Relaxed structures: In0.75Al0.25As0.75Sb0.25/InAs0.75Sb0.25 on InAs(001)

Each layer is strained to the substrate's lattice, and an alloy is one quasirandom cell.

A superlattice of the two layers (Al6As37In42Sb11), relaxed in r2SCAN:
96
Lattice="8.6069 0 0 0 8.6069 0 0 0 37.2137" pbc="T T T"
In 0.07 4.311 0.632
Al 4.201 4.186 0.701
In 0.008 8.6 0.704
Al 4.285 0.097 0.812
As 2.223 0.007 2.166
As 6.376 0.02 2.168
As 2.231 4.295 2.169
Sb 6.367 4.291 2.209
In 2.156 2.138 3.699
In 2.207 6.47 3.712
In 6.449 2.048 3.839
In 6.403 6.565 3.816
As 0.033 6.472 5.242
As 4.25 2.035 5.299
As 0.048 2.135 5.273
As 4.269 6.56 5.379
Al 4.207 0.035 6.738
In 4.248 4.258 6.738
In 0.066 4.31 6.781
In 0.082 8.601 6.815
As 2.289 0.021 8.253
Sb 6.326 0.114 8.349
As 2.186 4.29 8.344
Sb 6.43 4.194 8.446
In 2.307 6.493 9.79
In 2.214 2.119 9.867
In 6.283 6.482 9.987
Al 6.402 2.127 10.086
As 8.565 2.103 11.312
Sb 0.05 6.482 11.389
As 4.343 2.135 11.523
As 4.228 6.473 11.618
Al 4.297 0.02 12.938
In 0.117 4.182 12.911
Al 4.208 4.285 12.863
In 8.6 0.101 13.017
As 2.275 0.04 14.365
As 6.325 0.022 14.395
As 2.285 4.266 14.406
Sb 6.366 4.294 14.391
In 2.201 6.486 15.891
In 2.248 2.122 15.963
In 6.385 2.072 16.043
In 6.432 6.548 16.015
As 0.036 2.106 17.415
As 0.047 6.503 17.449
As 4.276 6.498 17.539
As 4.287 2.114 17.617
In 0.072 4.281 18.898
In 0.026 0.028 19.04
In 4.234 4.33 19.036
In 4.298 8.585 19.162
As 2.119 0.017 20.631
As 6.505 0.025 20.637
As 2.106 4.28 20.569
Sb 6.504 4.296 20.628
In 2.064 6.435 22.08
In 2.141 2.163 22.168
In 6.581 6.552 22.236
In 6.468 2.074 22.311
As 0.055 2.142 23.788
As 4.252 2.14 23.772
As 0.077 6.466 23.797
Sb 4.266 6.46 23.767
In 0.103 0.005 25.334
In 0.085 4.3 25.322
In 4.197 0.084 25.409
In 4.214 4.212 25.399
As 2.127 0.014 27
Sb 6.473 0.013 27.003
As 2.127 4.291 26.998
Sb 6.474 4.29 27.007
In 2.131 2.14 28.545
In 2.141 6.468 28.53
In 6.459 6.454 28.737
In 6.472 2.152 28.756
As 0.063 2.136 30.183
As 4.24 2.135 30.152
As 0.058 6.472 30.188
As 4.238 6.473 30.156
In 4.181 4.302 31.65
In 0.014 0.017 31.75
In 4.28 0.003 31.723
In 0.111 4.29 31.682
As 2.157 0.02 33.277
As 6.441 0.031 33.267
As 2.159 4.28 33.321
Sb 6.437 4.285 33.264
In 2.127 6.478 34.779
In 2.179 2.121 34.868
In 6.488 6.548 34.857
In 6.404 2.073 34.95
As 0.016 2.124 36.373
As 0.028 6.483 36.351
As 4.262 2.107 36.548
Sb 4.278 6.48 36.548
